Relaxed structures: P63/m Si3N4(10-10) on F-43m ZnSe(110)

4 cells of Si3N4(10-10) on 4 of ZnSe(110), with [1-21-3] along [1-10]; the film is strained by +4.1% and −1.9% in the plane and −0.4% along its normal. The learned potential PET-MAD placed the film on the substrate, for up to three pairs of terminations. DFT then relaxed up to 6 Å on each side of the interface, with the rest of the substrate held and the rest of the film rigid, and the same atoms of each slab alone.

The interface (96 N, 40 Se, 72 Si and 40 Zn atoms), relaxed in r2SCAN+rVV10:
248
Lattice="-7.9828 0 0 -3.9914 -11.2894 0 0 0 51.84" pbc="T T F"
Se -7.986 -6.933 6.711
Se -3.995 -6.933 6.711
Se -7.986 -1.288 6.711
Se -3.995 -1.288 6.711
Zn -9.983 -8.054 7.343
Zn -5.992 -8.054 7.343
Zn -5.992 -2.409 7.343
Zn -2 -2.409 7.343
Zn -7.982 -5.657 8.78
Zn -3.991 -5.657 8.78
Zn -7.982 -0.012 8.78
Zn -3.991 -0.012 8.78
Se -9.979 -9.882 8.881
Se -5.988 -9.882 8.881
Se -5.988 -4.237 8.881
Se -1.996 -4.237 8.881
Se -7.982 -7.038 10.836
Se -3.991 -7.038 10.836
Se -7.982 -1.393 10.836
Se -3.991 -1.393 10.836
Zn -9.977 -8.457 10.879
Zn -5.986 -8.457 10.879
Zn -5.986 -2.812 10.879
Zn -1.994 -2.812 10.879
Se -9.979 -9.878 12.849
Se -5.987 -9.878 12.849
Zn -7.983 -5.645 12.849
Zn -3.991 -5.645 12.849
Se -5.987 -4.234 12.849
Se -1.996 -4.234 12.849
Zn -3.991 0 12.849
Zn 0 0 12.849
Zn -9.979 -8.467 14.845
Zn -5.987 -8.467 14.845
Se -7.983 -7.056 14.845
Se -3.991 -7.056 14.845
Zn -5.987 -2.822 14.845
Zn -1.996 -2.822 14.845
Se -7.983 -1.411 14.845
Se -3.991 -1.411 14.845
Se -9.979 -9.878 16.84
Se -5.987 -9.878 16.84
Zn -7.983 -5.645 16.84
Zn -3.991 -5.645 16.84
Se -5.987 -4.234 16.84
Se -1.996 -4.234 16.84
Zn -3.991 0 16.84
Zn 0 0 16.84
Zn -9.979 -8.467 18.836
Zn -5.987 -8.467 18.836
Se -7.983 -7.056 18.836
Se -3.991 -7.056 18.836
Zn -5.987 -2.822 18.836
Zn -1.996 -2.822 18.836
Se -7.983 -1.411 18.836
Se -3.991 -1.411 18.836
Se -10.004 -9.959 20.737
Zn -7.955 -5.564 20.747
Se -5.961 -4.199 20.819
Zn -3.96 -0.002 20.818
Se -5.964 -9.866 20.903
Zn -4.007 -5.688 20.9
Se -1.996 -4.215 20.877
Zn -8.002 -0.107 20.922
Zn -10.28 -8.408 22.539
Se -8.089 -7.131 22.618
Zn -5.935 -8.276 22.807
Zn -6.071 -2.809 22.842
Zn -1.788 -2.657 22.767
Se -3.939 -1.512 22.784
Se -4.025 -6.871 23
Se -7.899 -1.245 23.053
Zn -7.849 -10.866 24.091
Zn -7.946 -5.434 24.199
Se -9.639 -9.483 24.599
Se -6.074 -4.22 24.819
Se -1.888 -4.141 25.046
Se -5.977 -9.727 25.054
Zn -4.2 -4.978 26.166
Zn -10.353 -10.728 26.33
Si -6.927 -9.331 27.138
Si -9.049 -3.708 27.194
N -8.239 -8.235 27.619
N -3.856 -6.395 27.568
N -4.808 -3.684 27.634
N -5.879 -0.799 27.615
N -7.304 -10.998 27.658
N -10.851 -9.331 27.668
N -2.265 -2.541 27.731
Si -2.115 -0.877 27.748
N -9.238 -5.36 27.773
N -7.571 -3.122 27.827
Si -8.09 -6.571 27.851
N -6.554 -5.959 27.936
N -0.58 -0.289 27.926
N -5.564 -8.743 27.984
Si -5.206 -7.06 28.31
Si -6.244 -4.212 28.284
Si -7.253 -1.451 28.309
Si -4.271 -9.845 28.373
Si -9.618 -8.786 28.622
Si -2.678 -5.909 28.654
Si -3.655 -3.122 28.674
Si -4.678 -0.269 28.657
N -9.922 -7.281 29.547
N -9.015 -10.121 29.603
N -3.044 -4.479 29.62
N -3.998 -1.625 29.58
N -6.174 -4.202 30.04
N -4.173 -9.863 30.099
N -5.099 -7.015 30.057
N -7.159 -1.407 30.05
Si -11.586 -11.259 30.984
Si -4.609 -8.424 30.993
Si -5.595 -5.592 30.966
Si -6.611 -2.791 30.98
Si -8.854 -10.072 31.322
Si -9.842 -7.249 31.315
Si -2.87 -4.426 31.332
Si -3.87 -1.599 31.328
N -7.592 -11.207 31.766
N -8.589 -8.383 31.759
N -9.588 -5.566 31.764
N -2.606 -2.733 31.761
N -10.314 -10.698 32.01
N -5.893 -8.944 32.021
N -3.324 -7.865 32.001
N -6.89 -6.129 31.992
N -4.338 -5.036 32.013
N -7.892 -3.306 32.017
N -5.335 -2.224 32.002
N -0.903 -0.487 32.01
Si -6.127 -10.628 32.487
Si -7.125 -7.805 32.487
Si -8.123 -4.983 32.487
Si -1.138 -2.16 32.487
Si -10.518 -10.752 33.727
Si -3.533 -7.929 33.727
Si -4.531 -5.107 33.727
Si -5.529 -2.284 33.727
N -6.32 -10.688 34.203
N -3.765 -9.607 34.22
N -7.318 -7.866 34.203
N -4.763 -6.785 34.22
N -8.316 -5.043 34.203
N -5.76 -3.962 34.22
N -1.331 -2.221 34.203
N -6.758 -1.14 34.22
N -9.047 -10.166 34.431
N -10.045 -7.343 34.431
N -3.06 -4.521 34.431
N -4.058 -1.699 34.431
Si -8.787 -8.478 34.873
Si -9.785 -5.656 34.873
Si -2.8 -2.833 34.873
Si -3.798 -0.011 34.873
Si -5.057 -10.136 35.244
Si -6.055 -7.314 35.244
Si -7.053 -4.491 35.244
Si -8.05 -1.669 35.244
N -5.523 -8.715 36.169
N -6.521 -5.892 36.169
N -7.518 -3.07 36.169
N -0.533 -0.247 36.169
N -7.63 -11.253 36.599
N -8.628 -8.431 36.599
N -9.626 -5.609 36.599
N -2.641 -2.786 36.599
Si -8.095 -9.83 37.523
Si -9.093 -7.008 37.523
Si -2.108 -4.186 37.523
Si -3.106 -1.363 37.523
Si -5.364 -8.666 37.893
Si -6.362 -5.843 37.893
Si -7.36 -3.021 37.893
Si -0.375 -0.198 37.893
N -4.104 -9.799 38.334
N -5.102 -6.977 38.334
N -6.1 -4.154 38.334
N -7.098 -1.332 38.334
N -9.387 -10.36 38.55
N -6.833 -9.276 38.565
N -10.385 -7.538 38.55
N -7.831 -6.454 38.565
N -3.4 -4.715 38.55
N -8.828 -3.631 38.565
N -4.398 -1.893 38.55
N -1.843 -0.809 38.565
Si -10.617 -9.216 39.042
Si -3.632 -6.394 39.042
Si -4.63 -3.572 39.042
Si -5.628 -0.749 39.042
Si -7.026 -9.34 40.282
Si -8.024 -6.518 40.282
Si -9.021 -3.696 40.282
Si -2.036 -0.873 40.282
N -7.261 -11.018 40.701
N -8.259 -8.195 40.701
N -9.257 -5.373 40.701
N -2.272 -2.551 40.701
N -10.857 -9.283 40.769
N -3.872 -6.461 40.769
N -4.87 -3.638 40.769
N -5.868 -0.816 40.769
N -5.592 -8.783 41.108
N -6.59 -5.96 41.108
N -7.588 -3.138 41.108
N -0.603 -0.316 41.108
Si -4.307 -9.911 41.516
Si -5.305 -7.089 41.516
Si -6.303 -4.266 41.516
Si -7.301 -1.444 41.516
Si -9.541 -8.702 41.723
Si -2.556 -5.879 41.723
Si -3.554 -3.057 41.723
Si -4.552 -0.235 41.723
N -8.974 -10.087 42.586
N -9.972 -7.265 42.586
N -2.987 -4.442 42.586
N -3.985 -1.62 42.586
N -4.161 -9.886 43.313
N -5.159 -7.064 43.313
N -6.156 -4.242 43.313
N -7.154 -1.419 43.313
Si -11.112 -11.106 44.281
Si -8.588 -9.958 44.29
Si -4.127 -8.283 44.281
Si -9.586 -7.136 44.29
Si -5.125 -5.461 44.281
Si -2.601 -4.314 44.29
Si -6.123 -2.639 44.281
Si -3.598 -1.491 44.29
N -7.175 -11.037 44.472
N -8.173 -8.215 44.472
N -9.17 -5.393 44.472
N -2.185 -2.57 44.472
Si -5.621 -10.439 44.669
Si -6.619 -7.617 44.669
Si -7.617 -4.795 44.669
Si -8.615 -1.972 44.669
N -9.877 -10.522 45.13
N -2.892 -7.7 45.13
N -3.89 -4.877 45.13
N -4.888 -2.055 45.13
N -5.549 -8.824 45.198
N -6.547 -6.001 45.198
N -7.544 -3.179 45.198
N -0.559 -0.357 45.198

The strained slab of P63/m Si3N4(10-10) alone (96 N and 72 Si atoms), relaxed in r2SCAN+rVV10:
168
Lattice="-7.9828 0 0 -3.9914 -11.2894 0 0 0 30.72" pbc="T T F"
N -7.537 -11.073 6.54
N -8.535 -8.25 6.539
N -9.533 -5.428 6.54
N -2.548 -2.606 6.54
N -11.181 -9.38 6.614
N -4.196 -6.558 6.614
N -5.194 -3.736 6.614
N -6.192 -0.913 6.615
Si -7.45 -9.452 7.047
Si -8.448 -6.63 7.047
Si -1.463 -3.808 7.047
Si -2.461 -0.986 7.047
N -5.905 -8.859 7.273
N -6.903 -6.037 7.273
N -7.901 -3.214 7.274
N -0.916 -0.392 7.273
Si -4.488 -9.937 7.444
Si -5.486 -7.115 7.444
Si -6.484 -4.293 7.444
Si -7.482 -1.47 7.444
Si -9.954 -8.791 7.465
Si -2.97 -5.968 7.465
Si -3.967 -3.146 7.465
Si -4.965 -0.324 7.465
N -8.928 -10.012 8.428
N -9.926 -7.19 8.428
N -2.941 -4.368 8.428
N -3.939 -1.545 8.428
N -4.109 -9.811 9.156
N -5.106 -6.988 9.156
N -6.105 -4.166 9.156
N -7.102 -1.344 9.156
Si -11.525 -11.196 10.018
Si -4.54 -8.374 10.019
Si -5.538 -5.551 10.018
Si -6.536 -2.729 10.018
Si -8.78 -9.988 10.222
Si -9.778 -7.165 10.222
Si -2.793 -4.343 10.222
Si -3.791 -1.52 10.222
N -7.494 -11.115 10.637
N -8.492 -8.293 10.637
N -9.49 -5.471 10.637
N -2.505 -2.648 10.637
N -10.209 -10.616 10.978
N -5.821 -8.881 11.049
N -3.224 -7.793 10.978
N -6.818 -6.058 11.049
N -4.222 -4.972 10.978
N -7.816 -3.236 11.049
N -5.22 -2.149 10.978
N -0.831 -0.413 11.049
Si -6.058 -10.558 11.461
Si -7.056 -7.736 11.461
Si -8.054 -4.914 11.461
Si -1.069 -2.091 11.461
Si -10.45 -10.682 12.702
Si -3.465 -7.86 12.702
Si -4.463 -5.037 12.702
Si -5.46 -2.215 12.702
N -6.252 -10.618 13.178
N -3.696 -9.537 13.194
N -7.25 -7.796 13.178
N -4.694 -6.715 13.194
N -8.248 -4.974 13.178
N -5.692 -3.893 13.194
N -1.263 -2.151 13.178
N -6.69 -1.07 13.194
N -8.979 -10.096 13.405
N -9.977 -7.274 13.405
N -2.992 -4.452 13.405
N -3.99 -1.629 13.405
Si -7.721 -11.231 13.847
Si -8.719 -8.409 13.847
Si -9.716 -5.586 13.847
Si -2.731 -2.764 13.847
Si -4.988 -10.067 14.219
Si -5.986 -7.244 14.219
Si -6.984 -4.422 14.219
Si -7.982 -1.6 14.219
N -5.454 -8.645 15.144
N -6.452 -5.823 15.144
N -7.45 -3.001 15.144
N -0.465 -0.178 15.144
N -7.562 -11.184 15.573
N -8.56 -8.362 15.573
N -9.558 -5.539 15.573
N -2.572 -2.717 15.573
Si -8.027 -9.761 16.498
Si -9.025 -6.939 16.498
Si -2.04 -4.116 16.498
Si -3.038 -1.294 16.498
Si -5.296 -8.596 16.868
Si -6.293 -5.774 16.868
Si -7.291 -2.951 16.868
Si -0.306 -0.129 16.868
N -4.036 -9.73 17.309
N -5.034 -6.907 17.309
N -6.032 -4.085 17.309
N -7.029 -1.263 17.309
N -9.319 -10.291 17.525
N -6.764 -9.207 17.54
N -10.316 -7.468 17.525
N -7.762 -6.385 17.54
N -3.332 -4.646 17.525
N -8.76 -3.562 17.54
N -4.329 -1.824 17.525
N -1.775 -0.74 17.54
Si -10.549 -9.147 18.016
Si -3.564 -6.325 18.016
Si -4.562 -3.502 18.016
Si -5.559 -0.68 18.016
Si -6.957 -9.271 19.256
Si -7.955 -6.449 19.256
Si -8.953 -3.626 19.256
Si -1.968 -0.804 19.256
N -7.193 -10.948 19.676
N -10.789 -9.214 19.743
N -8.191 -8.126 19.676
N -3.804 -6.391 19.743
N -9.188 -5.304 19.676
N -4.802 -3.569 19.743
N -2.204 -2.481 19.676
N -5.8 -0.747 19.743
N -5.524 -8.714 20.083
N -6.521 -5.891 20.083
N -7.519 -3.069 20.083
N -0.534 -0.246 20.083
Si -4.239 -9.842 20.49
Si -5.237 -7.019 20.49
Si -6.234 -4.197 20.49
Si -7.232 -1.375 20.49
Si -9.472 -8.632 20.697
Si -2.487 -5.81 20.697
Si -3.485 -2.988 20.697
Si -4.483 -0.165 20.697
N -8.906 -10.018 21.56
N -9.903 -7.195 21.56
N -2.918 -4.373 21.56
N -3.916 -1.551 21.56
N -4.092 -9.817 22.287
N -5.09 -6.995 22.287
N -6.088 -4.172 22.287
N -7.086 -1.35 22.287
Si -11.044 -11.036 23.255
Si -8.519 -9.889 23.264
Si -4.059 -8.214 23.255
Si -9.517 -7.067 23.264
Si -5.057 -5.392 23.255
Si -2.532 -4.244 23.264
Si -6.054 -2.569 23.255
Si -3.53 -1.422 23.264
N -7.106 -10.968 23.446
N -8.104 -8.145 23.446
N -9.102 -5.323 23.446
N -2.117 -2.501 23.446
Si -5.553 -10.37 23.643
Si -6.551 -7.547 23.643
Si -7.549 -4.725 23.643
Si -8.546 -1.903 23.643
N -9.809 -10.453 24.104
N -2.824 -7.63 24.104
N -3.821 -4.808 24.104
N -4.819 -1.986 24.104
N -5.48 -8.754 24.172
N -6.478 -5.932 24.172
N -7.476 -3.11 24.172
N -0.491 -0.287 24.172
